Relaxed structures from a DFT study of B on Se's site in free-standing monolayer InSe

They can include metastable forms and reference structures, such as a clean host or a free molecule. Learned potentials proposed many of the starting structures, and made any amorphous part.

A slab (BIn72Se71, charge +1), relaxed in r2SCAN+rVV10:
144
Lattice="24.0428 0 0 -12.0214 20.8217 0 0 0 21" pbc="T T F"
Se -0.143 2.072 7.302
Se 4.312 2.185 7.428
Se -9.932 19.497 7.374
Se -5.892 19.568 7.614
Se 9.869 19.56 7.596
Se 8.102 2.322 7.736
Se -7.958 16.09 7.721
Se 11.999 16.131 7.718
Se 5.996 5.868 7.826
Se 10.003 12.691 7.828
Se 14.047 12.671 7.824
Se -3.938 16.099 7.8
Se 7.951 16.122 7.8
Se -1.935 19.63 7.788
Se 12.102 2.313 7.862
In 2.031 3.144 7.87
Se 10.051 5.793 7.858
Se 14.085 5.775 7.928
Se 12.041 9.239 7.88
Se 16.078 9.207 7.934
Se 8.002 9.258 7.909
Se -5.957 12.628 7.878
Se 5.975 12.665 7.896
Se 0.032 16.13 7.876
Se 3.99 16.148 7.875
Se 2.042 19.652 7.88
Se 6 19.664 7.857
Se 16.147 2.324 7.969
Se 18.114 5.747 8.032
Se 3.954 9.164 7.999
Se -1.958 12.61 7.951
Se 1.998 12.619 7.987
Se -3.928 9.117 8.082
Se 0.055 9.074 8.103
Se 20.265 2.37 8.204
Se -1.887 5.588 8.262
In 12.07 20.499 8.743
In -8 20.634 8.754
In -9.989 17.307 8.891
In 6.108 3.503 8.979
In -5.97 17.291 8.983
In 9.987 17.313 8.98
In -3.977 20.794 8.978
In 10.075 3.46 9.101
In 8.065 6.94 9.149
In 10.04 10.412 9.149
In -7.985 13.828 9.087
In 8.006 13.844 9.123
In 12.03 13.855 9.061
In -1.982 17.324 9.094
In 6.003 17.333 9.114
In 8.049 20.734 9.134
In 0.025 20.807 9.121
In 14.087 3.455 9.192
Se 2.073 5.31 9.244
In 12.057 6.936 9.163
In 16.068 6.918 9.245
In -5.976 10.36 9.23
In 5.997 10.39 9.209
In 14.05 10.393 9.156
In -3.981 13.827 9.152
In 0.007 13.85 9.212
In 4.004 13.859 9.19
In 2.009 17.333 9.154
In 4.031 20.802 9.189
In 18.12 3.45 9.328
In -1.955 10.353 9.313
In 2.011 10.356 9.343
In -1.51 3.178 9.387
In 20.078 6.822 9.4
In 4.269 6.997 9.438
In -0.17 6.957 9.634
B -0.397 2.644 11.346
In 3.897 0.053 11.522
In -0.123 0.355 11.453
In 1.548 3.752 11.65
In -10.081 17.503 11.68
In 7.962 0.022 11.758
In 5.956 3.55 11.754
In 12.022 13.926 11.845
In -6.06 17.416 11.765
In 10.03 17.446 11.766
In 11.99 0.006 11.905
In 9.979 3.476 11.887
In 8.017 6.948 11.945
In 12.017 6.955 11.948
In 10.03 10.444 11.934
In 14.018 10.445 11.943
In -8.046 13.947 11.87
In -4.044 13.933 11.936
In 8.035 13.925 11.908
In -2.035 17.38 11.879
In 1.989 17.367 11.94
In 6.007 17.374 11.902
In 8 20.816 11.923
In 16.017 0 11.974
In 13.997 3.469 11.977
In 16.004 6.964 12.032
In 6.009 10.447 12.003
In -6.04 10.459 12.012
In -0.021 13.919 11.996
In 4.014 13.914 11.973
In 17.978 3.516 12.101
In 1.999 10.445 12.131
In -2.012 10.47 12.101
In 19.984 6.944 12.19
In 4.05 7.017 12.209
In -0.107 7.067 12.411
Se 3.699 2.471 12.572
In -1.905 3.47 12.733
Se -10.176 19.909 12.799
Se -6.168 19.79 12.938
Se -8.102 16.333 13.02
Se 12.04 16.293 13.021
Se 10.165 19.796 12.974
Se 7.893 2.321 13.055
Se -4.091 16.29 13.128
Se 8.072 16.271 13.122
Se -2.098 19.709 13.119
Se 11.953 2.312 13.194
Se 10.009 5.771 13.197
Se 8.031 9.261 13.215
Se 12.017 9.274 13.215
Se -6.064 12.814 13.213
Se 6.044 12.78 13.232
Se 10.044 12.776 13.175
Se 14.008 12.789 13.163
Se 4.012 16.237 13.216
Se -0.045 16.256 13.214
Se 1.959 19.679 13.212
Se 6.014 19.661 13.225
Se 15.969 2.296 13.292
Se 6.066 5.715 13.262
Se 1.991 5.77 13.326
Se 13.986 5.785 13.257
Se -4.045 9.32 13.341
Se 15.994 9.296 13.272
Se -2.054 12.822 13.284
Se 2.004 12.805 13.292
Se 19.934 2.247 13.376
Se 17.951 5.806 13.411
Se 4.04 9.341 13.412
Se -0.019 9.426 13.518
Se -2.11 5.906 13.698

A slab (BIn72Se71, charge +1), relaxed in r2SCAN+rVV10:
144
Lattice="24.0428 0 0 -12.0214 20.8217 0 0 0 21" pbc="T T F"
Se 0.256 2.341 7.389
Se 2.103 5.963 7.444
Se 4.17 2.245 7.624
Se -2.024 6.01 7.672
Se 0.015 9.374 7.704
Se 8.098 2.292 7.833
Se 6.076 5.799 7.765
Se 17.981 5.774 7.835
Se -4.041 9.312 7.806
Se 4.066 9.349 7.785
Se 2.038 12.801 7.849
Se 12.068 2.307 7.903
Se 10.053 5.785 7.864
Se 14.025 5.777 7.912
Se 8.05 9.292 7.866
Se 12.03 9.276 7.912
Se 16.011 9.278 7.9
Se -6.045 12.78 7.911
Se -2.01 12.776 7.852
Se 6.064 12.801 7.917
Se -4.02 16.219 7.915
Se 0.025 16.227 7.904
Se -6.003 19.648 7.879
Se -1.969 19.66 7.893
Se 16.074 2.307 7.972
Se 10.039 12.776 7.965
Se 14.01 12.771 7.961
Se 4.061 16.244 7.959
Se -8.077 16.28 7.994
Se 12.02 16.263 8.043
Se 2.059 19.681 7.957
Se 6.088 19.703 8.047
In -1.841 3.529 8.099
Se 8.095 16.303 8.07
Se 20.01 2.259 8.153
Se -10.173 19.829 8.251
Se 10.168 19.828 8.275
In 2.255 3.68 8.762
In 0.17 7.031 8.875
In 6.057 3.464 9.018
In 4.04 6.986 8.958
In 8.037 6.956 9.105
In 19.945 7.011 9.066
In -1.992 10.438 9.064
In 2.03 10.46 9.053
In 6.048 10.454 9.137
In 0.011 13.899 9.144
In -3.99 20.817 9.14
In 12.037 0.001 9.191
In 4.079 0.078 9.153
In 10.05 3.475 9.151
In 14.033 3.472 9.206
In 12.018 6.953 9.175
In 16.005 6.968 9.169
In 10.027 10.431 9.191
In 14.016 10.437 9.2
In -6.025 10.454 9.153
In -8.03 13.935 9.227
In -4.006 13.901 9.171
In 4.031 13.906 9.188
In -6.007 17.376 9.218
In -1.995 17.357 9.181
In 2.02 17.359 9.216
In 16.054 0.005 9.277
In 17.964 3.58 9.276
In 8.045 13.927 9.251
In 12.025 13.916 9.272
In -10.044 17.417 9.346
In 6.025 17.371 9.306
In 0.01 0.566 9.403
In 10.092 17.416 9.402
In 8.044 20.726 9.473
B -0.036 1.833 11.357
In 1.821 3.224 11.469
In 0.058 6.864 11.643
In 3.93 6.817 11.749
In 5.939 3.437 11.806
In 19.98 6.881 11.837
In -1.991 10.36 11.847
In 1.987 10.353 11.838
In 4.035 0 11.937
In 22.202 3.039 11.913
In 9.987 3.46 11.935
In 7.988 6.916 11.89
In 5.981 10.349 11.92
In -5.993 10.377 11.941
In -0.002 13.845 11.929
In -4.019 20.805 11.929
In 14.006 3.457 11.994
In 11.999 6.93 11.96
In 16.015 6.933 11.961
In 10.001 10.382 11.978
In 14.02 10.396 11.985
In 3.988 13.831 11.973
In 7.991 13.83 12.035
In -8.001 13.861 12.014
In -3.996 13.854 11.955
In -6.007 17.342 12.004
In -2.007 17.333 11.966
In 1.989 17.322 12.002
In -0.02 20.81 11.975
In 18.003 3.481 12.051
In 12.016 13.845 12.06
In 5.977 17.308 12.092
In 14.006 17.271 12.118
In 3.985 20.795 12.062
In 10.029 17.273 12.184
In 7.961 20.714 12.246
In 23.966 0.081 12.722
Se -1.954 5.53 12.738
Se 1.907 5.519 12.888
Se 3.833 2.372 13.014
Se -0.009 9.096 13.048
Se 5.938 5.745 13.079
Se 3.946 9.115 13.086
Se -3.958 9.162 13.145
Se 7.935 2.32 13.153
Se 11.985 2.309 13.243
Se 9.977 5.773 13.207
Se 14.016 5.783 13.241
Se 7.98 9.204 13.208
Se 12.014 9.233 13.25
Se 16.046 9.238 13.232
Se -1.992 12.64 13.182
Se 1.975 12.626 13.188
Se 5.969 12.64 13.249
Se -5.98 12.674 13.241
Se -0.02 16.142 13.241
Se -3.997 16.161 13.248
Se -2.029 19.655 13.234
Se 16.015 2.311 13.308
Se 20.073 2.32 13.272
Se 18.048 5.81 13.258
Se 10.001 12.673 13.299
Se 14.045 12.69 13.292
Se 3.958 16.123 13.298
Se -7.974 16.161 13.326
Se 1.96 19.64 13.284
Se -6.009 19.672 13.254
Se 7.973 16.125 13.365
Se 12.035 16.118 13.434
Se -9.931 19.629 13.357
Se 5.915 19.601 13.432
Se 9.915 19.535 13.611

A slab (BIn72Se71, charge +1), relaxed in r2SCAN+rVV10:
144
Lattice="24.0428 0 0 -12.0214 20.8217 0 0 0 21" pbc="T T F"
Se 0.182 2.419 7.432
Se 4.241 2.265 7.586
Se 2.079 6.01 7.587
Se 8.133 2.302 7.926
Se 6.088 5.828 7.856
Se -0.009 9.329 7.9
Se 4.056 9.362 7.925
Se -5.95 19.62 7.9
Se 12.107 2.314 8.045
Se 10.079 5.795 7.993
Se 8.055 9.301 7.993
Se -2.009 12.732 8.032
Se 2.02 12.779 8.003
Se 6.054 12.797 8.044
Se -4.003 16.186 8.032
Se 0.022 16.207 8.043
Se -1.947 19.652 8.004
Se 14.07 5.777 8.088
Se 18.055 5.753 8.092
Se -3.994 9.207 8.056
Se 16.045 9.244 8.092
Se 12.051 9.27 8.059
Se -6.019 12.719 8.077
Se 14.025 12.743 8.092
Se 10.035 12.766 8.087
Se -8.048 16.229 8.056
Se 4.045 16.233 8.093
Se 12.006 16.229 8.091
Se 2.056 19.678 8.093
Se 16.132 2.314 8.158
Se -1.956 5.659 8.225
Se 8.066 16.284 8.157
Se 6.058 19.692 8.153
Se -10.102 19.769 8.226
Se 20.184 2.321 8.359
Se 10.098 19.79 8.358
In 2.265 3.621 8.687
In 4.138 0.102 9.105
In 6.07 3.479 9.072
In 0.153 7.002 9.105
In 4.045 6.987 9.071
In 0.055 0.499 9.218
In -1.544 3.269 9.219
In 8.05 6.961 9.22
In 2.014 10.437 9.214
In -3.979 20.817 9.214
In 12.04 0.003 9.323
In 10.074 3.48 9.269
In 12.044 6.949 9.323
In -5.986 10.399 9.349
In -1.983 10.41 9.285
In 10.037 10.426 9.323
In 6.047 10.454 9.268
In -8.011 13.907 9.349
In -4.001 13.884 9.325
In 0.005 13.887 9.302
In 4.02 13.895 9.322
In -6.001 17.37 9.285
In -1.995 17.352 9.302
In 14.073 3.468 9.369
In 16.054 6.937 9.374
In 20.038 6.921 9.368
In 14.039 10.418 9.355
In 8.037 13.923 9.367
In 12.031 13.905 9.373
In 2.011 17.355 9.352
In 6.018 17.371 9.419
In 14.009 17.362 9.367
In 4.029 20.818 9.42
In 18.083 3.513 9.466
In 10.08 17.373 9.465
In 7.983 20.804 9.545
B -0.259 2.165 11.142
In 1.798 3.351 11.404
In 4.025 0.064 11.875
In 5.898 3.462 11.86
In 3.944 6.847 11.859
In 0.064 6.924 11.875
In 7.965 -0.002 12.004
In 7.989 6.926 12.004
In 1.978 10.368 12.003
In 9.966 3.47 12.052
In 12 6.936 12.109
In 19.973 6.897 12.136
In -5.996 10.393 12.14
In -1.997 10.375 12.071
In 5.985 10.366 12.051
In 10.003 10.394 12.109
In 14.021 10.408 12.14
In 3.98 13.84 12.106
In -8.023 13.902 12.139
In -4.013 13.877 12.108
In -0.016 13.858 12.087
In -2.031 17.349 12.088
In 1.968 17.331 12.137
In 13.956 17.318 12.135
In -6.039 17.375 12.071
In -0.049 20.819 12.107
In 13.989 3.462 12.155
In 17.974 3.497 12.242
In 16.016 6.936 12.166
In 7.99 13.854 12.154
In 12.011 13.872 12.165
In 5.962 17.318 12.206
In 10.013 17.288 12.241
In 3.954 20.796 12.207
In 7.87 20.738 12.31
In 23.794 0.219 12.355
In 22.103 3.145 12.357
Se 3.739 2.395 12.997
Se 1.941 5.511 12.996
Se -1.919 5.622 13.129
Se -10.116 19.819 13.126
Se 7.879 2.333 13.224
Se 5.938 5.741 13.178
Se 3.956 9.127 13.224
Se 9.964 5.776 13.333
Se 0.004 9.148 13.289
Se 7.981 9.211 13.333
Se 1.974 12.649 13.341
Se -6.101 19.721 13.288
Se -2.084 19.676 13.342
Se 11.948 2.313 13.379
Se 13.996 5.783 13.415
Se -3.971 9.21 13.397
Se 12.007 9.245 13.395
Se 16.032 9.257 13.419
Se -6.013 12.723 13.393
Se -2.011 12.683 13.36
Se 5.975 12.661 13.377
Se 10.003 12.699 13.414
Se 14.029 12.725 13.418
Se 3.95 16.135 13.424
Se -8.034 16.247 13.397
Se -4.047 16.208 13.36
Se -0.048 16.167 13.38
Se 1.923 19.644 13.425
Se 15.983 2.299 13.477
Se 19.981 2.268 13.548
Se 18.016 5.799 13.508
Se 7.98 16.162 13.475
Se 12.027 16.172 13.507
Se 9.952 19.64 13.547
Se 5.891 19.595 13.568

A slab (BIn72Se71, charge +2, net moment 1 μB), relaxed in HSE06:
144
Lattice="24.2335 0 0 -12.1167 20.9868 0 0 0 21" pbc="T T F"
Se 0.101 2.39 7.396
Se 4.253 2.27 7.844
Se 2.073 6.047 7.841
Se 8.177 2.318 8.032
Se 6.142 5.878 7.958
Se -0.012 9.401 7.996
Se 4.077 9.421 8.031
Se -6.002 19.774 8.001
Se 12.186 2.331 8.138
Se 10.153 5.839 8.099
Se 12.141 9.342 8.15
Se 8.114 9.371 8.1
Se -2.029 12.831 8.126
Se 2.031 12.867 8.106
Se 6.092 12.886 8.138
Se -4.04 16.313 8.127
Se 0.014 16.332 8.134
Se -1.979 19.81 8.107
Se 16.237 2.328 8.225
Se 14.173 5.823 8.171
Se 18.186 5.805 8.161
Se -4.025 9.278 8.152
Se 16.168 9.319 8.174
Se -6.069 12.82 8.164
Se 14.135 12.841 8.176
Se 10.11 12.86 8.172
Se 12.1 16.345 8.165
Se -8.115 16.36 8.156
Se 4.064 16.351 8.174
Se 8.116 16.396 8.227
Se 2.056 19.829 8.174
Se 6.078 19.832 8.207
Se -1.981 5.703 8.297
Se -10.19 19.919 8.307
Se 20.308 2.325 8.395
Se 10.147 19.923 8.401
In 2.144 3.571 8.58
In 4.161 -0.001 9.244
In 0.005 0.464 9.197
In -1.616 3.276 9.195
In 6.172 3.551 9.2
In 0.059 7.103 9.239
In 4.141 7.068 9.199
In 8.128 7.025 9.314
In 2.024 10.52 9.305
In -4.014 20.978 9.307
In 12.132 0.001 9.395
In 10.152 3.505 9.351
In 14.173 3.498 9.431
In 12.142 7.007 9.397
In 16.168 6.996 9.435
In 20.169 6.972 9.43
In -6.044 10.483 9.415
In -2.008 10.501 9.363
In 6.092 10.537 9.351
In 10.12 10.51 9.398
In 14.147 10.499 9.422
In -8.079 14.008 9.416
In -4.039 13.991 9.397
In 0 13.998 9.377
In 4.047 14.004 9.395
In 8.096 14.023 9.433
In 12.124 14.001 9.437
In -6.047 17.495 9.366
In -2.014 17.485 9.378
In 2.021 17.49 9.417
In 14.103 17.478 9.436
In 18.194 3.544 9.503
In 6.055 17.499 9.47
In 10.146 17.481 9.508
In 4.046 20.979 9.469
In 8.015 20.953 9.563
B -0.297 2.163 11.126
In 1.74 3.337 11.546
In 4.076 0.013 12.013
In 6.018 3.532 11.989
In 4.047 6.943 11.988
In 0.029 7.02 12.007
In 8.04 -0.001 12.113
In 8.073 6.993 12.118
In 1.999 10.461 12.111
In 12.08 -0.002 12.194
In 10.062 3.499 12.152
In 14.109 3.494 12.234
In 12.105 6.996 12.198
In 16.139 6.997 12.242
In 20.124 6.958 12.215
In -6.049 10.479 12.22
In -2.011 10.467 12.166
In 6.042 10.462 12.152
In 10.092 10.483 12.199
In 14.133 10.491 12.223
In -8.085 14.005 12.222
In -4.046 13.987 12.195
In -0.015 13.974 12.177
In 4.018 13.96 12.193
In 8.061 13.969 12.236
In 12.11 13.975 12.245
In 14.069 17.446 12.22
In -6.077 17.509 12.17
In -2.041 17.485 12.178
In 1.989 17.472 12.218
In 18.112 3.536 12.293
In 10.099 17.417 12.298
In 6.015 17.462 12.273
In 7.939 20.908 12.338
In 3.993 20.964 12.273
In 24.035 0.225 12.407
In 22.304 3.213 12.405
Se 3.771 2.425 12.983
Se 1.964 5.552 12.981
Se -1.937 5.666 13.22
Se -10.198 19.975 13.223
Se 7.964 2.348 13.329
Se 6.01 5.802 13.312
Se 3.994 9.221 13.328
Se 12.061 2.332 13.446
Se 10.058 5.824 13.411
Se 0.008 9.245 13.394
Se 8.053 9.297 13.411
Se -2.026 12.789 13.43
Se 1.996 12.762 13.411
Se 6.03 12.776 13.446
Se -4.072 16.334 13.431
Se -0.039 16.3 13.447
Se -2.085 19.832 13.413
Se -6.124 19.868 13.398
Se 16.13 2.32 13.523
Se 20.182 2.296 13.536
Se 14.116 5.829 13.478
Se -4.004 9.281 13.455
Se 12.107 9.321 13.463
Se 16.16 9.329 13.48
Se -6.06 12.823 13.459
Se 10.086 12.807 13.479
Se 14.141 12.826 13.481
Se 3.994 16.277 13.483
Se 8.053 16.307 13.524
Se -8.099 16.375 13.459
Se 1.958 19.805 13.482
Se 10.061 19.832 13.536
Se 18.161 5.84 13.558
Se 12.118 16.305 13.562
Se 5.966 19.768 13.604

A slab (BIn72Se71, charge +1), relaxed in HSE06:
144
Lattice="24.2335 0 0 -12.1167 20.9868 0 0 0 21" pbc="T T F"
Se 0.183 2.438 7.436
Se 4.273 2.285 7.618
Se 2.096 6.056 7.614
Se 6.138 5.875 7.884
Se -0.007 9.397 7.924
Se 4.088 9.433 7.949
Se -6.002 19.781 7.93
Se 8.193 2.321 7.953
Se 10.159 5.841 8.022
Se 8.12 9.375 8.02
Se 2.037 12.878 8.029
Se -1.965 19.81 8.033
Se 12.2 2.333 8.075
Se 14.182 5.823 8.115
Se 18.2 5.797 8.122
Se -4.025 9.275 8.081
Se 12.146 9.344 8.086
Se 16.172 9.317 8.116
Se -6.067 12.82 8.102
Se -2.025 12.832 8.055
Se 14.136 12.845 8.116
Se 6.101 12.897 8.072
Se 10.115 12.868 8.113
Se -4.036 16.316 8.057
Se 0.022 16.337 8.071
Se -8.116 16.362 8.085
Se 4.077 16.362 8.121
Se 12.101 16.361 8.122
Se 2.072 19.835 8.123
Se 16.256 2.332 8.188
Se -1.966 5.694 8.244
Se 8.129 16.411 8.186
Se 6.107 19.849 8.19
Se -10.188 19.936 8.251
Se 20.343 2.336 8.381
Se 10.176 19.948 8.384
In 2.278 3.649 8.689
In 4.162 0.1 9.116
In 6.119 3.509 9.079
In 4.078 7.043 9.076
In 0.148 7.053 9.11
In 0.044 0.509 9.205
In -1.559 3.286 9.203
In 8.115 7.017 9.227
In 2.03 10.518 9.216
In -4.012 20.983 9.221
In 12.136 0.003 9.33
In 10.151 3.507 9.275
In 12.14 7.004 9.329
In -6.034 10.48 9.349
In -1.997 10.49 9.284
In 6.093 10.535 9.272
In 10.117 10.51 9.327
In -4.033 13.994 9.326
In 0.005 13.997 9.305
In 4.052 14.006 9.327
In -6.05 17.509 9.288
In -2.012 17.49 9.307
In 14.182 3.497 9.376
In 16.182 6.992 9.379
In 20.203 6.969 9.369
In 14.151 10.502 9.358
In -8.077 14.018 9.35
In 8.101 14.032 9.373
In 12.127 14.015 9.378
In 2.027 17.493 9.358
In 6.066 17.508 9.428
In 14.117 17.509 9.372
In 4.059 20.984 9.429
In 18.226 3.537 9.472
In 10.156 17.513 9.471
In 8.052 20.973 9.554
B -0.275 2.173 11.16
In 1.79 3.365 11.407
In 4.054 0.075 11.9
In 5.942 3.492 11.88
In 3.976 6.897 11.877
In 0.071 6.97 11.894
In 8.029 0.004 12.025
In 8.052 6.98 12.025
In 1.999 10.449 12.019
In 12.071 -0.002 12.128
In 10.045 3.499 12.072
In 12.096 6.991 12.129
In 6.033 10.448 12.069
In -2.01 10.457 12.084
In 10.083 10.477 12.127
In -4.043 13.989 12.123
In -0.014 13.969 12.104
In 4.015 13.952 12.125
In -6.085 17.516 12.088
In -2.046 17.488 12.106
In 14.102 3.491 12.177
In 20.14 6.948 12.152
In 16.143 6.992 12.184
In -6.043 10.475 12.153
In 14.133 10.491 12.157
In -8.085 14.012 12.154
In 8.056 13.965 12.174
In 12.109 13.981 12.183
In 1.986 17.47 12.158
In 6.013 17.458 12.228
In 14.069 17.465 12.155
In 3.989 20.963 12.23
In 18.12 3.522 12.262
In 10.092 17.43 12.262
In 7.946 20.912 12.332
In 23.993 0.23 12.388
In 22.288 3.176 12.383
Se 3.763 2.423 12.989
Se 1.959 5.546 12.986
Se -1.929 5.664 13.132
Se -10.197 19.982 13.135
Se 7.942 2.355 13.224
Se 5.985 5.788 13.178
Se 3.99 9.199 13.219
Se 10.045 5.824 13.331
Se 0.007 9.22 13.278
Se 8.046 9.285 13.329
Se 1.992 12.751 13.335
Se -2.098 19.834 13.339
Se -6.147 19.88 13.284
Se 12.046 2.334 13.377
Se 14.109 5.831 13.413
Se -4.001 9.282 13.385
Se 12.103 9.32 13.391
Se 16.161 9.331 13.414
Se -6.059 12.824 13.385
Se -2.026 12.784 13.353
Se 6.024 12.763 13.373
Se 10.085 12.801 13.411
Se 14.142 12.827 13.414
Se -4.077 16.337 13.355
Se -0.046 16.296 13.375
Se 3.985 16.266 13.423
Se -8.098 16.377 13.388
Se 1.944 19.802 13.424
Se 16.113 2.32 13.477
Se 20.151 2.292 13.547
Se 18.162 5.845 13.5
Se 8.046 16.292 13.475
Se 12.124 16.304 13.5
Se 10.041 19.804 13.547
Se 5.949 19.758 13.564

A slab (BIn72Se71, charge -1), relaxed in r2SCAN+rVV10:
144
Lattice="24.0428 0 0 -12.0214 20.8217 0 0 0 21" pbc="T T F"
Se 4.172 2.276 7.496
Se -9.902 19.542 7.499
Se 0.149 2.228 7.657
Se 1.981 5.888 7.702
Se -5.931 19.62 7.715
Se 9.917 19.632 7.699
Se 8.105 2.316 7.771
Se 6.026 5.804 7.782
Se 10.058 5.789 7.844
Se 4.008 9.285 7.839
Se 8.023 9.263 7.835
Se 6.007 12.727 7.848
Se 10.016 12.714 7.835
Se 14.042 12.688 7.844
Se -7.97 16.117 7.77
Se -3.964 16.149 7.824
Se 7.989 16.18 7.84
Se 12.013 16.173 7.781
Se -1.941 19.652 7.824
Se 12.106 2.32 7.887
Se 14.087 5.775 7.94
Se -0.018 9.215 7.932
Se 12.046 9.241 7.873
Se 16.067 9.207 7.94
Se -5.973 12.649 7.888
Se -1.992 12.674 7.908
Se 1.999 12.718 7.875
Se 0.024 16.181 7.871
Se 4.011 16.203 7.874
Se 2.053 19.682 7.908
Se 6.036 19.701 7.93
Se 16.163 2.335 8.013
Se 18.114 5.738 8.046
Se -3.958 9.128 8.014
Se 20.312 2.384 8.299
Se -1.926 5.51 8.298
In 4.008 0.001 8.845
In 2.215 3.466 8.857
In -11.913 20.641 8.856
In 6.018 3.431 8.971
In 3.98 6.924 9.046
In -5.995 17.336 9.034
In -9.98 17.364 8.972
In 10.019 17.384 9.045
In -3.985 20.817 9.034
In 12.045 -0.001 9.148
In 10.057 3.467 9.11
In 8.018 6.933 9.085
In 2.003 10.397 9.147
In 6.013 10.412 9.118
In 10.024 10.408 9.121
In -7.991 13.85 9.11
In -3.994 13.863 9.148
In 4.01 13.88 9.135
In 8.016 13.88 9.118
In 12.03 13.884 9.085
In -1.993 17.346 9.113
In 6.023 17.36 9.147
In 16.066 -0.002 9.232
In 14.092 3.461 9.211
In 0.076 6.9 9.235
In 12.043 6.932 9.156
In 16.082 6.911 9.25
In -5.968 10.359 9.211
In -1.982 10.381 9.233
In 14.044 10.398 9.157
In 0.004 13.871 9.157
In 2.015 17.354 9.157
In 8.088 20.775 9.234
In 18.163 3.45 9.367
In -3.923 6.837 9.367
In -1.422 3.135 9.583
In 3.899 0.064 11.643
In -0.156 0.27 11.599
B -0.391 2.542 11.621
In 1.696 3.47 11.6
In 7.958 0.018 11.815
In 5.859 3.451 11.759
In 3.938 6.904 11.835
In -6.054 17.393 11.815
In 10.017 17.432 11.835
In -10.076 17.493 11.759
In 11.984 0.005 11.932
In 9.95 3.471 11.892
In 7.979 6.932 11.868
In 11.993 6.944 11.94
In 1.992 10.414 11.934
In 5.994 10.406 11.901
In 10.003 10.421 11.905
In 14.009 10.435 11.94
In -8.048 13.941 11.892
In -4.029 13.913 11.932
In -0.013 13.892 11.942
In 4.001 13.886 11.919
In 8.011 13.899 11.901
In 12.012 13.918 11.868
In -2.034 17.37 11.898
In 1.989 17.358 11.942
In 6.003 17.362 11.933
In 16.014 0.001 12.015
In 20.033 0.003 12.029
In 13.983 3.468 11.993
In -0.003 6.944 12.03
In 16.009 6.953 12.036
In -2.011 10.425 12.016
In -6.03 10.45 11.993
In 17.981 3.507 12.139
In 19.979 6.967 12.14
Se 3.783 2.345 12.932
In -1.911 3.422 12.894
Se -10.158 19.845 12.93
Se -6.134 19.737 13.008
Se 7.89 2.329 13.08
Se 2.005 5.675 13.129
Se 5.962 5.746 13.078
Se -8.089 16.296 13.081
Se 12.031 16.257 13.078
Se 10.113 19.719 13.129
Se 11.937 2.317 13.209
Se 9.968 5.782 13.175
Se 4 9.217 13.156
Se 8 9.241 13.164
Se 11.998 9.269 13.2
Se 2.002 12.736 13.205
Se 6.012 12.724 13.18
Se 10.023 12.744 13.164
Se -6.055 12.797 13.209
Se -2.026 12.774 13.235
Se 14.003 12.77 13.175
Se -0.036 16.217 13.198
Se 3.997 16.192 13.205
Se 8.044 16.221 13.155
Se -4.068 16.252 13.154
Se -2.083 19.69 13.155
Se 1.951 19.662 13.234
Se 15.942 2.302 13.322
Se 13.972 5.792 13.259
Se -4.04 9.336 13.322
Se 0.015 9.293 13.275
Se 15.995 9.297 13.259
Se 5.986 19.636 13.274
Se 17.964 5.824 13.415
Se 19.857 2.238 13.499
Se -2.027 5.981 13.504
